Relaxed surfaces of BaRhIn2 (Cmcm)

Miller indices refer to the conventional cell with roughly a = 4.5 Å, b = 11.8 Å, c = 8.0 Å. A slab's termination, or an adsorbate's site, needn't be the most stable one. Unless it was free, the lattice is the bulk crystal's, which may come from another functional.

A (010) slab (6 Ba, 12 In and 6 Rh atoms), relaxed in r2SCAN:
24
Lattice="4.5141 0 0 0 8.0413 0 0 0 31.9475" pbc="T T F"
Ba 0 6.031 7.997
In 2.257 0.535 9.253
In 2.257 3.486 9.253
Rh 0 2.01 9.844
Rh 2.257 6.031 10.305
In 0 4.476 11.15
In 0 7.586 11.15
Ba 2.257 2.01 12.557
Ba 2.257 6.031 13.664
In 0 0.436 15.028
In 0 3.585 15.028
Rh 2.257 2.01 15.563
Rh 0 6.031 16.384
In 2.257 4.456 16.92
In 2.257 7.606 16.92
Ba 0 2.01 18.284
Ba 0 6.031 19.39
In 2.257 0.455 20.798
In 2.257 3.566 20.798
Rh 0 2.01 21.643
Rh 2.257 6.031 22.103
In 0 4.555 22.695
In 0 7.507 22.695
Ba 2.257 2.01 23.951

A (041) slab (8 Ba, 16 In and 8 Rh atoms), relaxed in r2SCAN:
32
Lattice="4.5141 0 0 2.2571 17.0829 0 0 0 25.4129" pbc="T T F"
In 2.257 15.54 8.043
In 2.257 2.528 8.372
Ba 4.514 9.931 8.42
Rh 4.514 1.081 8.668
Ba 4.514 5.396 8.829
In 2.257 12.669 8.872
Rh 4.514 14.235 8.916
In 4.514 16.883 9.543
In 2.257 7.866 10.321
Rh 2.257 10.671 10.769
In 4.514 12.396 10.979
Ba 4.514 2.149 11.418
Rh 4.514 6.542 11.485
In 2.257 4.918 11.647
Ba 2.257 15.131 11.645
In 4.514 9.365 11.864
In 2.257 0.345 13.549
In 4.514 4.792 13.766
Ba 2.257 11.662 13.768
Rh 2.257 3.168 13.928
Ba 2.257 7.561 13.995
In 4.514 14.397 14.434
Rh 2.257 16.122 14.644
In 4.514 1.844 15.092
In 4.514 9.909 15.87
Rh 4.514 12.558 16.497
In 2.257 14.124 16.541
Ba 2.257 4.314 16.583
Rh 2.257 8.629 16.745
In 4.514 7.181 17.04
Ba 4.514 16.861 16.993
In 2.257 11.253 17.37

A (112) slab (8 Ba, 16 In and 8 Rh atoms), relaxed in r2SCAN:
32
Lattice="6.1862 0 0 3.294 11.6328 0 0 0 26.1365" pbc="T T F"
In 3.268 1.487 7.985
Ba 5.857 4.186 8.24
Ba 8.325 9.886 8.449
Rh 5.545 10.648 8.473
In 5.127 7.967 8.565
In 2.777 6.162 8.823
Rh 2.313 3.54 9.42
In 0.826 1.034 9.633
In 5.212 10.017 10.993
Rh 3.846 7.583 11.055
In 3.73 4.834 11.402
Ba 3.937 1.281 11.486
Ba 6.817 6.794 11.658
In 0.94 3.236 11.761
Rh 0.576 0.471 12.353
In 8.717 9.66 12.375
Rh 2.316 4.573 13.783
In 3.655 7.016 13.761
In 1.952 1.808 14.376
Ba 5.555 9.882 14.478
In 5.349 0.209 14.735
Ba 5.141 3.763 14.651
In 7.161 6.66 15.143
Rh 8.527 9.093 15.081
In 2.066 4.01 16.504
Rh 0.579 1.503 16.716
In 3.409 10.514 17.314
In 7.245 8.709 17.572
Rh 6.827 6.028 17.664
Ba 4.048 6.79 17.688
Ba 3.221 0.857 17.896
In 5.811 3.556 18.151

A (130) slab (8 Ba, 16 In and 8 Rh atoms), relaxed in r2SCAN:
32
Lattice="8.0413 0 0 0 8.8895 0 0 0 26.6551" pbc="T T F"
Rh 6.031 7.212 8.373
Ba 6.031 4.147 8.457
In 0.555 6.599 8.798
In 3.465 6.599 8.798
In 4.489 0.492 8.936
In 7.573 0.492 8.936
Ba 2.01 3.098 9.456
Rh 2.01 8.698 9.93
Rh 6.031 1.946 10.669
Ba 6.031 7.193 11.407
In 0.398 0.94 11.886
In 3.622 0.94 11.886
In 4.478 3.914 11.882
In 7.584 3.914 11.882
Ba 2.01 6.518 12.294
Rh 2.01 2.998 12.839
Rh 6.031 5.305 13.816
Ba 6.031 1.784 14.361
In 0.457 4.389 14.773
In 3.563 4.389 14.773
In 4.419 7.362 14.769
In 7.643 7.362 14.769
Ba 2.01 1.109 15.248
Rh 2.01 6.357 15.986
Rh 6.031 8.494 16.725
Ba 6.031 5.204 17.199
In 0.468 7.81 17.719
In 3.552 7.81 17.719
In 4.576 1.704 17.857
In 7.486 1.704 17.857
Ba 2.01 4.155 18.198
Rh 2.01 1.09 18.282
